Relaxed structures from a DFT study of an N dangling bond (backed by three Ga) near the interface of Al2O3 on GaN(0001)

They can include metastable forms and reference structures, such as a clean host or a free molecule. Learned potentials proposed many of the starting structures, and made any amorphous part.

A reaction's end (Al52Ga75H5N75O79, net moment 1 μB), relaxed in r2SCAN:
286
Lattice="11.4785 0 0 -0.4415 11.47 0 -0.3313 -0.3754 23.6772" pbc="T T T"
N 7.87 5.501 0.036
N 0.783 10.158 0.014
N 8.722 2.448 0.105
N 2.529 3.953 0.095
N 10.925 4.741 0.139
N 6.97 8.555 0.145
N 6.546 0.186 0.229
N 0.327 1.697 0.202
N 4.755 6.262 0.156
N 3.946 9.411 0.169
N 10.055 7.83 0.276
N 9.15 10.889 0.283
Ga 5.165 1.494 0.67
Ga 2.162 2.158 0.711
Ga 7.354 3.742 0.673
Ga 2.555 10.642 0.729
Ga 10.445 2.983 0.784
Ga 4.301 4.467 0.756
Ga 9.588 5.997 0.808
Ga 6.564 6.748 0.766
Ga 3.532 7.605 0.785
Ga 0.336 8.407 0.788
Ga 5.692 9.846 0.826
Ga 10.955 11.357 0.802
Ga 8.296 0.731 0.854
Ga 1.193 5.117 0.905
Ga 8.691 9.08 0.879
N 5.185 1.434 2.663
N 2.111 2.174 2.682
N 10.488 2.947 2.734
N 7.395 3.721 2.675
N 4.301 4.476 2.718
N 6.525 6.779 2.726
N 3.425 7.549 2.716
N 0.366 8.313 2.724
N 2.542 10.61 2.695
N 10.951 11.362 2.743
N 8.283 0.678 2.78
N 1.207 5.186 2.841
N 9.611 6.001 2.757
N 8.727 9.078 2.802
N 5.65 9.845 2.761
Ga 3.436 0.917 3.346
Ga 5.641 3.207 3.334
Ga 4.755 6.262 3.346
Ga 6.504 0.175 3.37
Ga 0.35 1.683 3.371
Ga 8.715 2.469 3.38
Ga 2.562 3.932 3.397
Ga 10.909 4.717 3.426
Ga 7.834 5.492 3.361
Ga 1.665 7.007 3.36
Ga 10.067 7.79 3.377
Ga 6.958 8.558 3.402
Ga 3.866 9.343 3.358
Ga 0.799 10.096 3.389
Ga 9.177 10.872 3.399
N 6.514 0.169 5.318
N 3.424 0.919 5.304
N 0.345 1.678 5.327
N 8.735 2.455 5.334
N 5.644 3.212 5.296
N 2.547 3.958 5.347
N 7.843 5.506 5.313
N 4.753 6.279 5.302
N 1.661 7.026 5.321
N 10.065 7.795 5.329
N 6.966 8.575 5.344
N 3.864 9.339 5.311
N 0.783 10.088 5.334
N 9.182 10.868 5.346
N 10.926 4.729 5.37
Ga 4.319 4.488 5.934
Ga 6.524 6.784 5.947
Ga 3.424 7.552 5.943
Ga 8.284 0.666 5.966
Ga 5.184 1.436 5.951
Ga 2.103 2.179 5.988
Ga 10.502 2.942 5.995
Ga 7.405 3.726 5.957
Ga 1.222 5.244 5.981
Ga 9.603 6.016 5.973
Ga 0.347 8.303 5.979
Ga 8.746 9.077 5.97
Ga 5.631 9.855 5.955
Ga 2.544 10.611 5.97
Ga 10.949 11.368 5.991
N -0.075 -0.108 7.947
N 8.289 0.658 7.917
N 5.173 1.442 7.897
N 2.094 2.186 7.945
N 7.413 3.73 7.907
N 4.315 4.503 7.876
N 9.603 6.014 7.921
N 6.537 6.804 7.891
N 3.422 7.563 7.893
N 0.346 8.301 7.934
N 8.764 9.079 7.92
N 5.628 9.871 7.902
N 2.532 10.618 7.919
N 10.515 2.937 7.953
N 1.215 5.249 7.956
Ga 8.733 2.44 8.548
Ga 5.633 3.225 8.508
Ga 2.569 3.969 8.541
Ga 4.765 6.294 8.487
Ga 6.976 8.607 8.511
Ga 3.86 9.352 8.537
Ga 6.507 0.192 8.556
Ga 3.423 0.919 8.586
Ga 0.347 1.655 8.634
Ga 10.902 4.739 8.578
Ga 7.838 5.52 8.559
Ga 1.675 7.045 8.572
Ga 10.065 7.78 8.584
Ga 0.79 10.071 8.608
Ga 9.192 10.869 8.575
N 5.63 3.25 10.433
N 4.778 6.319 10.409
N 6.987 8.661 10.443
N 6.482 0.245 10.504
N 3.399 0.921 10.541
N 8.737 2.445 10.486
N 2.598 3.971 10.503
N 7.812 5.53 10.52
N 10.069 7.749 10.537
N 3.851 9.369 10.478
N 9.215 10.882 10.52
N 0.344 1.63 10.629
N 10.874 4.739 10.554
N 1.695 7.025 10.557
N 0.802 10.015 10.573
Ga 7.391 3.716 11.049
Ga 1.223 5.212 11.002
Ga 10.474 2.924 11.141
Ga 4.374 4.556 11.066
Ga 6.507 6.865 11.068
Ga 3.486 7.582 11.087
Ga 8.771 9.106 11.086
Ga 5.63 9.917 11.057
Ga 8.276 0.66 11.179
Ga 5.144 1.52 11.174
Ga 2.123 2.21 11.203
Ga 0.339 8.235 11.248
Ga 2.537 10.608 11.205
Ga 9.534 6.017 11.272
Ga -0.513 11.266 11.291
H 8.305 0.592 12.712
O 1.107 5.038 12.837
O 6.579 7.387 12.83
O 4.782 1.959 12.946
O 7.318 3.379 12.875
O 4.773 4.791 12.907
O 3.871 7.505 12.89
O 9.071 8.966 12.916
O 5.332 9.993 12.874
O 1.836 2.463 13.042
O 10.396 3.015 13.079
O 9.034 6.138 13.132
O -0.249 10.711 13.084
O 2.559 10.846 13.09
O 0.227 7.865 13.16
Al 5.606 3.329 13.739
Al 8.136 7.678 13.656
Al 0.512 3.598 13.787
Al 5.289 8.379 13.803
Al 8.731 2.919 13.882
Al 4.018 6.064 13.923
Al 0.838 6.39 13.934
Al 4.169 10.892 13.935
Al 10.567 9.21 14.061
Al 1.13 11.161 14.292
Al 2.849 2.423 14.52
O 8.649 1.346 14.74
O -0.289 5.255 14.83
O 2.418 6.215 14.772
O 6.963 8.626 14.848
Al 9.342 5.75 14.91
O 5.531 0.479 15.001
O 4.115 3.635 14.989
O 4.245 9.421 14.971
O 0.406 0.809 15.143
O 5.081 6.859 15.058
O 9.656 7.638 15.098
O 3.037 0.77 15.219
O 6.644 2.995 15.226
O 8.982 4.028 15.185
O 0.715 9.654 15.227
O 9.441 10.252 15.206
Al 10.137 0.509 15.354
O 1.359 3.166 15.357
Al 7.02 1.187 15.58
O 7.531 5.953 15.639
Al 7.958 9.649 15.934
Al 6.5 7.324 16.12
Al 7.466 4.234 16.289
Al 4.496 0.86 16.49
Al 2.41 6.504 16.521
O 7.257 11.108 16.545
Al 0.617 1.979 16.614
Al -0.171 5.065 16.635
Al 4.352 3.99 16.721
Al 4.065 9.169 16.662
O 10.323 1.425 16.838
O 2.571 8.235 16.855
Al 0.979 9.153 16.887
O 9.722 5.845 16.96
O 0.748 6.473 16.951
Al 9.628 7.629 17.014
O 7.973 8.283 17.078
O 6.148 1.452 17.198
O 3.821 2.394 17.27
O 5.326 8.064 17.342
O 5.93 4.552 17.367
O 3.246 5.241 17.421
O 10.778 8.919 17.433
O 3.976 10.771 17.445
O -0.048 3.543 17.495
O 8.508 3.83 17.771
Al 9.582 2.475 18.015
Al 7.159 0.387 18.066
O 1.499 1.407 18.089
O 1.559 9.898 18.468
Al 9.067 5.374 18.692
O 8.5 1.209 18.753
Al 3.315 2.354 18.961
O 9.71 7.253 19.009
Al 5.074 7.698 19.059
Al 10.263 9.302 19.121
Al 1.524 0.021 19.198
Al 5.9 4.662 19.196
O 5.915 10.813 19.233
O 2.13 3.698 19.325
O 8.677 10.135 19.343
Al 4.101 10.694 19.34
O -0.631 11.022 19.323
Al 0.311 3.482 19.381
O 10.725 4.982 19.419
Al 2.932 5.337 19.378
O 4.651 6.034 19.436
O 3.761 8.85 19.41
O 10.573 2.204 19.504
O 1.699 6.679 19.489
O 3.397 0.637 19.578
Al 1.953 8.492 19.625
Al 9.861 0.513 19.675
O 4.81 3.3 19.661
O 7.544 5.226 19.702
Al -0.179 6.679 19.815
O 6.502 8.107 19.932
Al 7.11 9.703 19.858
O 0.127 8.524 20.088
O 1.568 -0.184 21.127
O 6.729 2.103 21.332
O 0.54 3.637 21.309
O 3.045 5.135 21.309
O 4.02 10.692 21.303
O 9.317 0.637 21.409
O 2.075 8.82 21.419
O 3.416 2.313 21.542
O 5.813 4.788 21.525
Al 5.242 2.96 21.553
O 8.966 3.861 21.574
Al 7.611 5.14 21.647
O 10.776 6.308 21.551
O 7.23 9.772 21.631
Al 3.177 0.497 21.665
O 8.024 6.931 21.72
O 4.825 7.666 21.737
O 10.016 9.282 21.727
Al 0.45 9.694 21.734
Al 8.342 2.139 21.894
Al 2.23 3.647 21.888
Al 10.611 4.511 21.94
Al 6.636 8.077 21.883
Al 4.481 5.91 21.968
Al 3.718 9.081 21.99
Al 9.635 7.532 22.126
Al 8.751 10.49 22.143
H 1.665 7.748 22.641
H 6.25 -0.215 22.885
H -0.022 1.303 22.857
H 1.26 6.269 23.149
N 1.496 7.194 23.49
N 3.109 0.513 23.637
N 5.261 2.877 23.648

A reaction's end (Al52Ga75H5N75O79, net moment 1 μB), relaxed in r2SCAN:
286
Lattice="11.4785 0 0 -0.4415 11.47 0 -0.3313 -0.3754 23.6772" pbc="T T T"
N 7.863 5.501 0.039
N 0.79 10.091 0.035
N 8.737 2.459 0.109
N 2.523 4.011 0.08
N 10.954 4.787 0.129
N 6.536 0.176 0.232
N 0.334 1.692 0.191
N 4.746 6.268 0.169
N 6.956 8.561 0.152
N 3.902 9.367 0.19
N 1.676 7.07 0.316
N 10.039 7.838 0.293
N 9.152 10.892 0.284
Ga 5.157 1.489 0.673
Ga 2.157 2.196 0.703
Ga 7.353 3.742 0.673
Ga 2.541 10.629 0.745
Ga 10.471 3.01 0.772
Ga 4.311 4.471 0.753
Ga 1.221 5.241 0.819
Ga 9.575 6.008 0.806
Ga 6.556 6.754 0.773
Ga 3.483 7.577 0.832
Ga 0.331 8.368 0.846
Ga 5.665 9.834 0.83
Ga 10.964 11.341 0.798
Ga 8.297 0.735 0.852
Ga 8.678 9.089 0.889
N 5.183 1.446 2.663
N 2.111 2.204 2.673
N 10.5 2.974 2.722
N 7.394 3.732 2.674
N 4.305 4.493 2.715
N 6.529 6.79 2.732
N 2.538 10.624 2.71
N 10.952 11.378 2.74
N 8.286 0.695 2.778
N 1.225 5.261 2.758
N 9.612 6.018 2.756
N 3.44 7.566 2.767
N 0.347 8.337 2.78
N 8.72 9.094 2.81
N 5.646 9.859 2.765
Ga 3.431 0.939 3.343
Ga 5.639 3.218 3.333
Ga 6.506 0.189 3.369
Ga 0.352 1.7 3.36
Ga 8.724 2.487 3.371
Ga 2.548 3.976 3.366
Ga 10.938 4.75 3.393
Ga 7.839 5.501 3.361
Ga 4.763 6.274 3.363
Ga 1.67 7.047 3.395
Ga 10.054 7.806 3.396
Ga 6.953 8.571 3.408
Ga 3.867 9.361 3.377
Ga 0.793 10.117 3.407
Ga 9.177 10.887 3.4
N 6.517 0.182 5.317
N 3.423 0.936 5.302
N 0.346 1.693 5.318
N 8.739 2.47 5.327
N 5.643 3.224 5.294
N 2.54 3.982 5.324
N 10.94 4.748 5.345
N 7.847 5.516 5.313
N 4.759 6.289 5.315
N 1.662 7.042 5.344
N 10.06 7.807 5.344
N 6.964 8.587 5.349
N 3.865 9.357 5.327
N 0.782 10.107 5.349
N 9.183 10.881 5.347
Ga 5.185 1.447 5.949
Ga 4.315 4.498 5.929
Ga 11.389 -0.084 5.994
Ga 8.287 0.681 5.963
Ga 2.103 2.199 5.976
Ga 10.507 2.961 5.981
Ga 7.405 3.737 5.954
Ga 1.224 5.259 5.989
Ga 9.608 6.022 5.969
Ga 6.53 6.794 5.953
Ga 3.431 7.566 5.952
Ga 0.343 8.32 5.989
Ga 8.744 9.092 5.976
Ga 5.633 9.87 5.961
Ga 2.543 10.63 5.977
N -0.076 -0.097 7.949
N 8.292 0.667 7.915
N 5.174 1.449 7.895
N 2.095 2.197 7.935
N 10.518 2.949 7.942
N 7.413 3.737 7.903
N 4.313 4.509 7.872
N 9.606 6.019 7.918
N 6.541 6.812 7.896
N 3.425 7.572 7.901
N 0.346 8.31 7.941
N 8.764 9.089 7.925
N 5.631 9.88 7.907
N 2.532 10.627 7.924
N 1.216 5.258 7.96
Ga 8.736 2.449 8.542
Ga 5.634 3.232 8.505
Ga 2.571 3.976 8.541
Ga 4.768 6.298 8.488
Ga 6.977 8.615 8.516
Ga 3.863 9.362 8.539
Ga 6.51 0.202 8.556
Ga 3.423 0.929 8.583
Ga 0.348 1.666 8.629
Ga 10.904 4.746 8.579
Ga 7.842 5.526 8.558
Ga 1.676 7.054 8.575
Ga 10.065 7.786 8.585
Ga 0.789 10.081 8.612
Ga 9.193 10.878 8.579
N 5.631 3.252 10.432
N 4.78 6.319 10.41
N 6.988 8.665 10.447
N 6.486 0.249 10.503
N 3.399 0.924 10.537
N 8.74 2.45 10.48
N 2.601 3.973 10.502
N 7.814 5.532 10.52
N 10.07 7.751 10.538
N 3.853 9.374 10.479
N 9.216 10.885 10.525
N 0.346 1.633 10.624
N 10.876 4.742 10.554
N 1.697 7.028 10.559
N 0.801 10.017 10.575
Ga 7.393 3.718 11.048
Ga 1.225 5.214 11.001
Ga 10.476 2.926 11.14
Ga 4.377 4.556 11.067
Ga 6.51 6.868 11.068
Ga 3.489 7.586 11.084
Ga 8.773 9.108 11.09
Ga 5.632 9.922 11.059
Ga 8.279 0.667 11.178
Ga 5.145 1.52 11.169
Ga 2.123 2.211 11.199
Ga 2.538 10.61 11.203
Ga 9.536 6.018 11.272
Ga 0.339 8.236 11.25
Ga -0.511 11.269 11.295
H 8.31 0.611 12.711
O 1.108 5.028 12.832
O 6.583 7.385 12.832
O 4.786 1.938 12.946
O 7.319 3.367 12.872
O 4.775 4.78 12.91
O 3.882 7.51 12.886
O 9.075 8.962 12.919
O 5.336 10 12.874
O 1.838 2.452 13.037
O 10.399 3.002 13.078
O 9.035 6.131 13.13
O -0.249 10.705 13.089
O 2.557 10.835 13.086
O 0.227 7.853 13.159
Al 5.607 3.311 13.739
Al 8.141 7.672 13.658
Al 0.516 3.588 13.786
Al 5.295 8.386 13.803
Al 8.732 2.902 13.88
Al 4.031 6.068 13.912
Al 0.842 6.378 13.932
Al 4.167 10.9 13.935
Al 10.57 9.199 14.065
Al 1.134 11.138 14.297
Al 2.854 2.399 14.512
O 8.658 1.332 14.748
O -0.285 5.232 14.821
O 2.43 6.199 14.755
O 6.967 8.623 14.849
Al 9.345 5.736 14.908
O 5.541 0.47 15.007
O 4.124 3.6 14.987
O 4.25 9.424 14.968
O 5.083 6.859 15.059
O 9.654 7.625 15.096
O 3.052 0.744 15.211
O 0.421 0.786 15.162
O 6.653 2.979 15.222
O 8.98 4.017 15.178
O 0.715 9.628 15.227
O 9.444 10.243 15.212
Al 10.148 0.499 15.361
O 1.369 3.144 15.353
Al 7.028 1.176 15.587
O 7.531 5.943 15.644
Al 7.961 9.642 15.939
Al 6.504 7.32 16.119
Al 7.467 4.222 16.282
Al 4.504 0.842 16.494
Al 2.425 6.495 16.502
Al 0.631 1.97 16.623
Al -0.157 5.063 16.626
O 7.258 11.096 16.557
Al 4.354 3.961 16.714
Al 4.072 9.163 16.658
O 10.331 1.429 16.839
O 2.588 8.22 16.843
O 9.732 5.827 16.949
O 0.75 6.495 16.895
Al 0.979 9.107 16.885
Al 9.624 7.613 17.014
O 7.973 8.272 17.076
O 6.151 1.444 17.203
O 3.818 2.369 17.272
O 5.332 8.062 17.342
O 5.929 4.524 17.361
O 3.238 5.214 17.401
O 10.771 8.906 17.431
O -0.015 3.546 17.494
O 3.979 10.758 17.456
O 8.509 3.819 17.766
Al 9.571 2.46 18.019
Al 7.151 0.375 18.076
O 1.513 1.388 18.106
O 1.555 9.859 18.472
Al 9.065 5.363 18.685
O 8.498 1.194 18.758
Al 3.299 2.319 18.958
O 9.696 7.228 18.991
Al 5.075 7.684 19.055
Al 10.266 9.299 19.115
Al 1.529 -0.018 19.204
Al 5.901 4.639 19.189
O 2.133 3.677 19.328
Al 2.947 5.312 19.344
O 5.907 10.806 19.251
O -0.631 11.017 19.313
Al 0.313 3.474 19.375
O 10.721 4.966 19.419
O 4.661 6.015 19.403
O 1.694 6.646 19.433
O 3.75 8.82 19.417
O 8.678 10.124 19.351
Al 4.093 10.659 19.357
O 10.571 2.198 19.499
O 3.393 0.605 19.596
Al 1.947 8.454 19.641
Al 9.863 0.504 19.678
O 4.81 3.274 19.66
O 7.544 5.211 19.699
Al -0.202 6.666 19.814
O 6.492 8.106 19.939
Al 7.109 9.697 19.867
O 0.115 8.494 20.079
O 1.574 -0.267 21.139
O 6.723 2.078 21.343
O 0.537 3.633 21.305
O 3.103 5.085 21.273
O 3.984 10.629 21.327
O 9.321 0.633 21.411
O 3.402 2.282 21.55
Al 5.235 2.943 21.547
O 5.818 4.771 21.528
O 10.698 6.301 21.535
O 2.043 8.686 21.458
O 8.958 3.849 21.579
Al 7.608 5.137 21.645
H 1.503 6.309 21.622
O 7.235 9.768 21.638
Al 3.164 0.458 21.677
O 7.996 6.93 21.73
O 4.82 7.643 21.742
O 10.019 9.266 21.736
Al 0.47 9.601 21.763
Al 8.339 2.13 21.897
Al 2.234 3.635 21.87
Al 10.6 4.512 21.926
Al 6.618 8.08 21.89
Al 4.494 5.893 21.986
Al 3.665 9.012 22.014
Al 9.602 7.535 22.146
Al 8.76 10.483 22.143
H -0.018 1.294 22.847
H 6.241 -0.228 22.888
H 1.347 6.691 22.954
N 5.257 2.87 23.648
N 3.09 0.513 23.653

A reaction's end (Al52Ga75H5N75O79, net moment 1 μB), relaxed in r2SCAN:
286
Lattice="11.4785 0 0 -0.4415 11.47 0 -0.3313 -0.3754 23.6772" pbc="T T T"
N 7.862 5.503 0.04
N 0.789 10.093 0.036
N 8.736 2.46 0.11
N 2.521 4.012 0.081
N 10.953 4.789 0.13
N 6.536 0.178 0.233
N 0.333 1.693 0.192
N 4.745 6.269 0.169
N 6.955 8.562 0.153
N 3.901 9.368 0.191
N 1.675 7.072 0.316
N 10.038 7.84 0.294
N 9.152 10.894 0.284
Ga 5.157 1.49 0.673
Ga 2.156 2.198 0.704
Ga 7.352 3.743 0.673
Ga 2.54 10.631 0.746
Ga 10.47 3.011 0.772
Ga 4.31 4.472 0.754
Ga 1.22 5.243 0.82
Ga 9.575 6.009 0.807
Ga 6.556 6.755 0.774
Ga 3.482 7.579 0.832
Ga 0.33 8.37 0.846
Ga 5.664 9.835 0.831
Ga 10.963 11.343 0.799
Ga 8.296 0.737 0.852
Ga 8.677 9.09 0.889
N 5.183 1.447 2.664
N 2.11 2.206 2.674
N 10.499 2.976 2.723
N 7.394 3.733 2.674
N 4.304 4.494 2.716
N 6.529 6.791 2.733
N 2.537 10.626 2.71
N 10.951 11.38 2.741
N 8.285 0.696 2.779
N 1.224 5.262 2.758
N 9.611 6.02 2.757
N 3.439 7.568 2.767
N 0.347 8.339 2.78
N 8.719 9.096 2.811
N 5.645 9.861 2.766
Ga 3.43 0.94 3.343
Ga 5.638 3.219 3.334
Ga 6.505 0.191 3.37
Ga 0.351 1.702 3.361
Ga 8.723 2.489 3.372
Ga 2.548 3.978 3.367
Ga 10.937 4.752 3.394
Ga 7.838 5.502 3.362
Ga 4.762 6.276 3.364
Ga 1.67 7.048 3.396
Ga 10.053 7.807 3.397
Ga 6.952 8.573 3.409
Ga 3.867 9.363 3.377
Ga 0.792 10.119 3.408
Ga 9.176 10.889 3.401
N 6.516 0.184 5.318
N 3.422 0.937 5.303
N 0.345 1.694 5.319
N 8.738 2.471 5.328
N 5.642 3.225 5.295
N 2.539 3.983 5.324
N 10.939 4.749 5.346
N 7.846 5.517 5.314
N 4.758 6.29 5.316
N 1.661 7.043 5.344
N 10.059 7.808 5.345
N 3.864 9.359 5.327
N 9.182 10.883 5.348
N 6.964 8.589 5.35
N 0.782 10.108 5.35
Ga 5.184 1.449 5.95
Ga 4.314 4.5 5.929
Ga 11.388 -0.082 5.995
Ga 8.286 0.683 5.964
Ga 2.102 2.201 5.976
Ga 10.506 2.963 5.982
Ga 7.404 3.738 5.955
Ga 1.223 5.261 5.99
Ga 9.608 6.024 5.97
Ga 6.529 6.796 5.953
Ga 3.43 7.568 5.953
Ga 0.342 8.322 5.989
Ga 8.743 9.093 5.977
Ga 5.632 9.871 5.962
Ga 2.543 10.631 5.977
N -0.076 -0.096 7.95
N 8.291 0.669 7.916
N 5.173 1.451 7.896
N 2.095 2.199 7.936
N 10.517 2.951 7.942
N 7.413 3.739 7.904
N 4.313 4.511 7.872
N 9.605 6.02 7.919
N 6.54 6.813 7.897
N 3.425 7.573 7.901
N 0.345 8.312 7.942
N 8.764 9.091 7.926
N 5.631 9.882 7.908
N 2.531 10.629 7.925
N 1.215 5.259 7.96
Ga 8.736 2.451 8.543
Ga 5.633 3.233 8.506
Ga 2.57 3.977 8.542
Ga 4.767 6.3 8.489
Ga 6.976 8.617 8.516
Ga 3.862 9.363 8.54
Ga 6.51 0.203 8.557
Ga 3.422 0.931 8.584
Ga 0.347 1.668 8.63
Ga 10.903 4.748 8.58
Ga 7.841 5.527 8.559
Ga 1.676 7.056 8.575
Ga 10.064 7.788 8.586
Ga 0.788 10.083 8.613
Ga 9.192 10.88 8.579
N 5.63 3.254 10.432
N 4.78 6.321 10.411
N 6.987 8.666 10.448
N 6.486 0.251 10.504
N 3.399 0.925 10.538
N 8.739 2.452 10.481
N 2.6 3.975 10.502
N 7.813 5.533 10.521
N 10.069 7.753 10.539
N 3.853 9.376 10.479
N 9.216 10.887 10.525
N 0.345 1.635 10.625
N 10.875 4.744 10.554
N 1.697 7.029 10.559
N 0.8 10.019 10.576
Ga 7.392 3.719 11.049
Ga 1.225 5.216 11.001
Ga 10.475 2.928 11.141
Ga 4.376 4.558 11.067
Ga 6.509 6.869 11.069
Ga 3.488 7.588 11.085
Ga 8.772 9.11 11.09
Ga 5.632 9.924 11.06
Ga 8.279 0.669 11.178
Ga 5.144 1.521 11.17
Ga 2.123 2.212 11.199
Ga 2.537 10.611 11.204
Ga 9.535 6.02 11.273
Ga 0.339 8.238 11.251
Ga -0.512 11.27 11.296
H 8.31 0.612 12.712
O 1.108 5.029 12.833
O 6.582 7.387 12.833
O 4.784 1.94 12.947
O 7.318 3.369 12.872
O 4.775 4.782 12.91
O 3.881 7.512 12.887
O 9.074 8.964 12.919
O 5.335 10.002 12.875
O 1.838 2.453 13.037
O 10.399 3.004 13.079
O 9.034 6.133 13.131
O -0.249 10.707 13.09
O 2.557 10.837 13.086
O 0.226 7.854 13.159
Al 5.607 3.313 13.74
Al 8.14 7.673 13.659
Al 0.516 3.59 13.787
Al 5.295 8.389 13.803
Al 8.732 2.904 13.88
Al 4.03 6.07 13.913
Al 0.841 6.38 13.933
Al 4.165 10.903 13.936
Al 10.569 9.2 14.066
Al 1.134 11.139 14.297
Al 2.855 2.4 14.511
O 8.658 1.334 14.748
O -0.285 5.234 14.822
O 2.43 6.201 14.756
O 6.966 8.626 14.849
Al 9.345 5.739 14.909
O 5.542 0.472 15.008
O 4.124 3.601 14.987
O 4.249 9.427 14.969
O 5.082 6.861 15.06
O 9.653 7.628 15.097
O 3.053 0.745 15.21
O 0.422 0.787 15.164
O 6.653 2.981 15.223
O 8.979 4.019 15.178
O 0.715 9.629 15.228
O 9.444 10.246 15.213
Al 10.149 0.502 15.362
O 1.37 3.145 15.352
Al 7.029 1.178 15.588
O 7.53 5.945 15.644
Al 7.961 9.644 15.939
Al 6.503 7.322 16.12
Al 7.466 4.224 16.282
Al 4.505 0.844 16.494
Al 2.425 6.498 16.503
Al 0.631 1.973 16.624
Al -0.156 5.067 16.628
O 7.258 11.098 16.558
Al 4.353 3.963 16.715
Al 4.072 9.166 16.658
O 10.332 1.434 16.839
O 2.589 8.222 16.843
O 9.731 5.829 16.949
O 0.749 6.5 16.895
Al 0.979 9.107 16.885
Al 9.624 7.615 17.015
O 7.972 8.274 17.077
O 6.151 1.446 17.204
O 3.818 2.371 17.271
O 5.332 8.064 17.343
O 5.929 4.526 17.361
O 3.237 5.216 17.401
O 10.77 8.909 17.432
O -0.012 3.549 17.494
O 3.979 10.76 17.457
O 8.509 3.821 17.767
Al 9.569 2.461 18.019
Al 7.15 0.376 18.077
O 1.513 1.39 18.107
O 1.554 9.861 18.472
Al 9.064 5.365 18.685
O 8.498 1.196 18.758
Al 3.297 2.32 18.957
O 9.696 7.23 18.991
Al 5.074 7.686 19.056
Al 10.266 9.301 19.116
Al 1.529 -0.017 19.205
Al 5.9 4.641 19.189
O 2.133 3.679 19.329
Al 2.947 5.313 19.345
O 5.907 10.808 19.252
O -0.631 11.019 19.313
Al 0.312 3.476 19.375
O 10.72 4.968 19.418
O 4.661 6.017 19.404
O 1.693 6.647 19.435
O 3.75 8.822 19.417
O 8.678 10.126 19.353
Al 4.093 10.661 19.358
O 10.571 2.201 19.499
O 3.393 0.607 19.597
Al 1.946 8.456 19.642
Al 9.863 0.506 19.679
O 4.809 3.276 19.66
O 7.543 5.213 19.7
Al -0.203 6.668 19.814
O 6.492 8.108 19.939
Al 7.109 9.698 19.868
O 0.114 8.495 20.08
O 1.573 -0.265 21.139
O 6.722 2.08 21.343
O 0.536 3.637 21.305
O 3.102 5.087 21.274
O 3.984 10.632 21.327
O 9.321 0.635 21.412
Al 5.234 2.945 21.547
O 5.817 4.773 21.529
O 10.697 6.302 21.535
O 2.043 8.689 21.458
O 3.402 2.284 21.55
O 8.958 3.851 21.579
Al 7.607 5.138 21.646
H 1.502 6.326 21.626
O 7.234 9.769 21.639
Al 3.163 0.46 21.678
O 7.995 6.932 21.731
O 4.82 7.644 21.743
O 10.019 9.268 21.736
Al 0.47 9.603 21.764
Al 8.338 2.132 21.898
Al 2.233 3.637 21.87
Al 10.599 4.513 21.927
Al 6.617 8.082 21.89
Al 4.493 5.895 21.987
Al 3.665 9.015 22.015
Al 9.601 7.537 22.146
Al 8.759 10.485 22.144
H -0.019 1.295 22.847
H 6.24 -0.227 22.889
H 1.345 6.692 22.954
N 5.256 2.872 23.648
N 3.089 0.514 23.653
